Relaxed point defects in CaSnSe2 (R-3m)

Each is one defect in a periodic cell, named by the atoms that it adds and removes. Nearby atoms may have rearranged, and its site needn't be the most stable one. Unless it was free, the lattice is the bulk crystal's, which may come from another functional.

One Se vacancy (Ca16Se31Sn16), relaxed in r2SCAN+rVV10:
63
Lattice="8.4249 -4.8641 -6.9719 0 9.7282 -6.9719 16.8498 9.7282 -6.9719" pbc="T T T"
Sn 21.08 9.77 -17.42
Sn 19.001 13.37 -17.42
Se 16.85 7.277 -15.653
Se 14.727 10.954 -15.653
Se 18.973 10.954 -15.653
Se 12.607 7.279 -15.599
Se 21.092 7.279 -15.599
Se 16.85 14.627 -15.599
Ca 14.744 8.512 -13.964
Ca 18.956 8.512 -13.964
Ca 16.85 12.16 -13.964
Ca 21.071 12.165 -13.966
Ca 12.633 4.859 -13.915
Ca 21.066 4.859 -13.915
Ca 10.525 8.511 -13.915
Ca 14.742 15.814 -13.915
Se 14.756 6.082 -12.258
Se 18.943 6.082 -12.258
Se 12.645 9.739 -12.258
Se 16.85 9.728 -12.282
Se 21.055 9.739 -12.258
Se 14.738 13.365 -12.258
Se 18.961 13.365 -12.258
Se 8.425 2.504 -12.214
Se 6.381 6.044 -12.214
Se 10.469 6.044 -12.214
Sn 16.85 7.263 -10.485
Sn 14.715 10.961 -10.485
Sn 8.425 -0.055 -10.405
Sn 12.62 0.042 -10.448
Sn 14.698 3.642 -10.448
Sn 6.587 3.803 -10.409
Sn 10.263 3.803 -10.409
Sn 8.425 6.986 -10.409
Sn 4.165 7.324 -10.405
Sn 12.685 7.324 -10.405
Sn 6.346 10.908 -10.448
Sn 10.503 10.908 -10.448
Se 6.321 1.181 -8.676
Se 10.529 1.181 -8.676
Se 4.183 4.884 -8.676
Se 12.666 4.884 -8.676
Se 6.287 8.528 -8.676
Se 10.563 8.528 -8.676
Se 8.425 -2.41 -8.65
Se 2.125 8.501 -8.65
Se 14.725 8.501 -8.65
Ca 8.425 2.317 -6.961
Ca 12.629 2.437 -6.994
Ca 6.219 6.138 -6.961
Ca 10.631 6.138 -6.961
Ca 8.425 9.718 -6.994
Ca 16.85 9.728 -7.017
Ca 6.325 -1.217 -6.943
Ca 2.108 6.086 -6.943
Se 6.378 3.682 -5.401
Se 10.472 3.682 -5.401
Se 8.425 7.228 -5.401
Se 8.425 0.021 -5.249
Se 4.231 7.286 -5.249
Se 12.619 7.286 -5.249
Sn 8.425 4.864 -3.621
Sn 2.135 1.233 -3.513
